Relaxed surfaces of VTi4Ge3 (P-31m)

Miller indices refer to the conventional cell with roughly a = 7.5 Å, c = 5.1 Å. A slab's termination, or an adsorbate's site, needn't be the most stable one. Unless it was free, the lattice is the bulk crystal's, which may come from another functional.

A (0001) slab (12 Ge, 16 Ti and 4 V atoms, net moment 4.6 μB), relaxed in r2SCAN:
32
Lattice="7.4895 0 0 -3.7447 6.4861 0 0 0 24.9318" pbc="T T F"
Ti 3.745 2.162 7.46
Ge -1.434 2.594 8.516
Ge 2.215 3.948 8.516
Ge -0.781 6.431 8.516
Ti 5.631 0.036 8.783
Ti 0.961 1.591 8.783
Ti 4.642 4.859 8.783
V 0 4.324 9.821
V 3.745 2.162 9.888
Ti 1.87 0 11.151
Ti -0.935 1.62 11.151
Ge 1.472 2.552 11.175
Ge -2.271 3.935 11.175
Ti 2.81 4.866 11.151
Ge 0.799 6.485 11.175
Ti 3.745 2.162 12.476
Ti 0 4.324 12.455
Ge 2.946 0.001 13.757
Ti 5.619 0 13.781
Ti 0.935 1.62 13.781
Ge 6.015 2.551 13.757
Ge 2.273 3.934 13.757
Ti -2.809 4.866 13.781
V 0 4.324 15.043
V 3.745 2.162 15.111
Ti -0.898 1.628 16.149
Ti 2.784 4.895 16.149
Ti -1.886 6.45 16.149
Ge 4.526 0.056 16.416
Ge 1.53 2.539 16.416
Ge 5.178 3.892 16.416
Ti 0 4.324 17.472

A (0001) slab (12 Ge, 16 Ti and 4 V atoms, net moment 0.6 μB), relaxed in r2SCAN with the first 16 atoms held:
32
Lattice="7.4895 0 0 -3.7447 6.4861 0 0 0 23.6501" pbc="T T F"
V 3.745 2.162 9.908
V 0 4.324 9.908
Ti 1.871 0 11.184
Ge 4.556 0 11.15
Ti -0.935 1.62 11.184
Ge 1.467 2.54 11.15
Ge -2.278 3.946 11.15
Ti 2.809 4.866 11.184
Ti 3.745 2.162 12.466
Ti 0 4.324 12.466
Ti 5.619 0 13.748
Ti 0.935 1.62 13.748
Ti -2.809 4.866 13.748
Ge 2.933 0 13.781
Ge -1.467 2.54 13.781
Ge 2.278 3.946 13.781
Ti 3.745 2.162 7.409
Ti 0 4.324 7.409
Ge 2.936 0 8.553
Ge -1.468 2.542 8.553
Ge 2.277 3.944 8.553
Ti 5.597 0 8.743
Ti 0.946 1.639 8.743
Ti -2.799 4.847 8.743
V 3.745 2.162 15.154
V 0 4.324 15.154
Ti 1.785 0 16.148
Ti -0.892 1.545 16.148
Ti 2.852 4.941 16.148
Ge 4.532 0 16.34
Ge 1.479 2.562 16.34
Ge -2.266 3.925 16.34

A (10-10) slab (12 Ge, 16 Ti and 4 V atoms, net moment 7.2 μB), relaxed in r2SCAN:
32
Lattice="5.1159 0 0 0 7.4895 0 0 0 26.2662" pbc="T T F"
Ge 3.858 1.524 7.284
Ge 1.258 5.966 7.284
Ti 2.558 3.745 7.727
V 0 3.745 7.804
Ti 1.27 0.954 8.124
Ti 3.845 6.535 8.124
Ti 3.848 1.843 9.908
Ge 1.267 2.887 9.87
Ge 3.849 4.603 9.87
Ti 1.268 5.646 9.908
Ti 1.286 0.924 11.52
Ti 3.83 6.566 11.52
V 0 3.745 12.016
Ti 2.558 3.745 12.037
Ge 3.881 1.465 12.439
Ge 1.235 6.024 12.439
Ge 1.235 2.28 13.827
Ge 3.881 5.21 13.827
Ti 2.558 0 14.229
V 0 0 14.251
Ti 3.83 2.821 14.746
Ti 1.286 4.669 14.746
Ge 3.849 0.858 16.396
Ti 1.268 1.902 16.359
Ti 3.848 5.588 16.359
Ge 1.267 6.631 16.396
Ti 3.845 2.791 18.142
Ti 1.27 4.699 18.142
V 0 0 18.462
Ti 2.558 0 18.54
Ge 1.258 2.221 18.983
Ge 3.858 5.269 18.983

A (11-22) slab (30 Ge, 40 Ti and 10 V atoms, net moment 17.2 μB), relaxed in r2SCAN:
80
Lattice="9.07 0 0 0 12.9722 0 0 0 24.285" pbc="T T F"
Ge 1.699 0 7.368
Ti 6.23 1.574 7.617
Ge 1.089 3.927 7.626
Ge 1.089 9.045 7.626
Ti 6.23 11.398 7.617
V 2.981 2.207 7.878
Ge 4.98 3.927 7.927
Ti 7.621 4.288 7.946
Ti 7.621 8.684 7.946
Ge 4.98 9.045 7.927
V 2.981 10.765 7.878
Ti 0.866 6.486 8.092
Ge 4.324 0 8.287
Ti 0.045 1.615 8.494
Ti 5.154 6.486 8.472
Ti 0.045 11.357 8.494
Ti 2.992 4.838 9.434
Ge 7.672 6.486 9.399
Ti 2.992 8.134 9.434
Ge 7.176 2.547 9.882
Ge 7.176 10.425 9.882
Ti 2.23 0 10.045
Ti 6.818 0 10.034
Ti 4.537 2.137 9.96
V 9.041 4.342 10.029
V 9.041 8.63 10.029
Ti 4.537 10.835 9.96
Ge 1.896 2.547 10.234
Ge 1.896 10.425 10.234
Ti 6.04 4.841 10.573
Ti 6.04 8.131 10.573
Ge 1.383 6.486 10.651
Ge 4.607 0 11.541
Ti 9.028 1.603 11.638
Ti 9.028 11.37 11.638
Ge 4.047 3.927 11.901
Ge 4.047 9.045 11.901
V 5.978 2.153 12.143
Ti 1.443 4.317 12.143
Ti 3.769 6.486 12.109
Ti 1.443 8.655 12.143
V 5.978 10.82 12.143
Ti 8.187 6.486 12.176
Ge 7.908 3.927 12.384
Ge 7.908 9.045 12.384
Ti 2.928 1.603 12.647
Ti 2.928 11.37 12.647
Ge 7.349 0 12.744
Ge 1.503 6.486 13.634
Ti 5.916 4.841 13.712
Ti 5.916 8.131 13.712
Ge 0.989 2.547 14.051
Ge 0.989 10.425 14.051
Ti 0.656 0 14.24
Ti 5.138 0 14.251
Ti 7.419 2.137 14.325
V 2.915 4.342 14.256
V 2.915 8.63 14.256
Ti 7.419 10.835 14.325
Ge 4.78 2.547 14.403
Ge 4.78 10.425 14.403
Ti 8.964 4.838 14.851
Ge 4.283 6.486 14.886
Ti 8.964 8.134 14.851
Ti 2.84 1.615 15.791
Ti 6.801 6.486 15.813
Ti 2.84 11.357 15.791
Ge 7.631 0 15.998
Ti 2.02 6.486 16.193
Ti 4.335 4.288 16.339
Ti 4.335 8.684 16.339
V 8.975 2.207 16.407
Ge 6.976 3.927 16.358
Ge 6.976 9.045 16.358
V 8.975 10.765 16.407
Ti 5.725 1.574 16.668
Ge 1.796 3.927 16.659
Ge 1.796 9.045 16.659
Ti 5.725 11.398 16.668
Ge 1.186 0 16.918

A (2-1-12) slab (30 Ge, 40 Ti and 10 V atoms, net moment 2.9 μB), relaxed in r2SCAN:
80
Lattice="9.07 0 0 0 12.9722 0 0 0 24.4056" pbc="T T F"
Ge 0.233 0 7.433
Ti 4.863 1.522 7.671
Ge 8.706 3.945 7.658
Ge 8.706 9.027 7.658
Ti 4.863 11.45 7.671
Ti 1.56 2.202 7.905
Ti 1.56 10.771 7.905
Ge 3.571 3.876 8.036
V 6.147 4.228 8.014
V 6.147 8.744 8.014
Ge 3.571 9.096 8.036
Ti 8.494 6.486 8.18
Ti 3.722 6.486 8.445
Ge 2.959 0 8.512
Ti 7.664 1.619 8.543
Ti 7.664 11.353 8.543
Ge 6.18 6.486 9.363
Ti 1.569 4.842 9.504
Ti 1.569 8.13 9.504
Ge 5.691 2.535 9.914
Ge 5.691 10.437 9.914
V 3.071 2.143 10.032
V 3.071 10.829 10.032
Ti 0.803 0 10.12
Ti 5.366 0 10.073
Ti 7.617 4.351 10.12
Ti 7.617 8.621 10.12
Ge 0.5 2.542 10.326
Ge 0.5 10.431 10.326
Ti 4.557 4.834 10.574
Ti 4.557 8.138 10.574
Ge 0.003 6.486 10.779
Ge 3.122 0 11.537
Ti 7.602 1.605 11.706
Ti 7.602 11.367 11.706
Ge 2.568 3.928 11.905
Ge 2.568 9.045 11.905
Ti 4.535 2.153 12.203
V 0 4.302 12.203
Ti 2.328 6.486 12.179
Ti 6.742 6.486 12.226
V 0 8.67 12.203
Ti 4.535 10.819 12.203
Ge 6.502 3.928 12.501
Ge 6.502 9.045 12.501
Ti 1.468 1.605 12.699
Ti 1.468 11.367 12.699
Ge 5.948 0 12.869
Ge 9.067 6.486 13.626
Ti 4.513 4.834 13.831
Ti 4.513 8.138 13.831
Ge 8.57 2.542 14.08
Ge 8.57 10.431 14.08
Ti 3.704 0 14.332
Ti 8.267 0 14.286
Ti 1.453 4.351 14.286
Ti 1.453 8.621 14.286
V 5.999 2.143 14.374
V 5.999 10.829 14.374
Ge 3.379 2.535 14.492
Ge 3.379 10.437 14.492
Ti 7.501 4.842 14.902
Ti 7.501 8.13 14.902
Ge 2.89 6.486 15.043
Ge 6.111 0 15.894
Ti 1.405 1.619 15.863
Ti 1.405 11.353 15.863
Ti 5.348 6.486 15.961
Ti 0.576 6.486 16.226
Ge 5.499 3.876 16.37
V 2.923 4.228 16.391
V 2.923 8.744 16.391
Ge 5.499 9.096 16.37
Ti 7.51 2.202 16.501
Ti 7.51 10.771 16.501
Ti 4.207 1.522 16.735
Ge 0.364 3.945 16.748
Ge 0.364 9.027 16.748
Ti 4.207 11.45 16.735
Ge 8.837 0 16.973

A (10-12) slab (30 Ge, 40 Ti and 10 V atoms, net moment 8.3 μB), relaxed in r2SCAN:
80
Lattice="7.4895 0 0 0 13.9445 0 0 0 26.15" pbc="T T F"
Ge 1.42 0.867 7.363
Ge 2.252 7.907 7.41
Ti 0 2.993 7.927
V 3.792 9.917 7.92
Ge 6.67 5.483 8.131
Ti 4.47 6.866 8.122
Ge 4.555 12.446 8.115
Ti 6.756 13.783 8.211
Ti 1.787 5.618 8.474
Ti 1.947 12.575 8.464
Ti 3.725 1.003 8.612
V 7.476 7.914 8.648
Ge 1.422 10.115 9.011
Ti 4.703 4.088 9.074
Ti 6.529 11.047 9.081
Ge 2.3 3.195 9.189
Ge 5.996 1.883 9.734
Ge 5.24 8.821 9.691
Ti 0.96 1.059 10.133
Ti 2.799 8.014 10.136
V 0.011 4.001 10.255
Ti 3.709 10.975 10.288
Ge 0.804 6.492 10.726
Ti 5.644 6.455 10.682
Ti 5.59 13.447 10.71
Ge 2.946 13.5 10.743
V 3.748 2.008 11.05
Ti 0.02 9.004 11.075
Ti 2.848 5.016 11.27
Ti 0.91 11.997 11.253
Ge 5.236 4.112 11.647
Ge 6.01 11.12 11.707
Ge 1.483 2.835 12.086
Ge 2.267 9.841 12.186
Ti 6.569 1.946 12.458
Ti 4.673 8.929 12.462
Ti 0.015 4.951 12.692
V 3.738 11.938 12.678
Ge 4.547 0.461 13.045
Ti 1.865 0.465 13.067
Ti 1.88 7.445 13.083
Ge 6.687 7.45 13.105
Ti 3.73 2.96 13.458
V 0.007 9.917 13.472
Ti 4.665 5.964 13.692
Ti 6.562 12.927 13.688
Ge 1.477 12.014 13.964
Ge 2.262 5.075 14.064
Ge 5.224 10.735 14.443
Ge 5.998 3.798 14.503
Ti 0.897 2.895 14.88
Ti 2.835 9.858 14.897
V 7.486 5.903 15.1
Ti 3.725 12.851 15.075
Ge 2.941 1.418 15.424
Ge 0.799 8.355 15.407
Ti 5.644 8.409 15.44
Ti 5.591 1.456 15.468
V 3.733 3.91 15.895
Ti 0.036 10.881 15.862
Ti 2.785 6.852 16.017
Ti 0.946 13.841 16.014
Ge 5.238 6.027 16.416
Ge 5.994 13.034 16.459
Ge 1.445 4.716 16.961
Ti 6.532 3.823 17.076
Ti 4.705 10.808 17.069
Ge 2.323 11.74 17.139
Ti 0.02 6.908 17.538
V 3.758 13.941 17.502
Ti 1.958 2.293 17.676
Ti 1.798 9.281 17.686
Ti 4.478 8.072 17.939
Ti 6.764 1.045 18.028
Ge 4.565 2.428 18.019
Ge 6.68 9.409 18.035
Ti 3.745 4.917 18.223
V 7.443 11.939 18.23
Ge 1.493 0.004 18.74
Ge 2.325 7.043 18.787
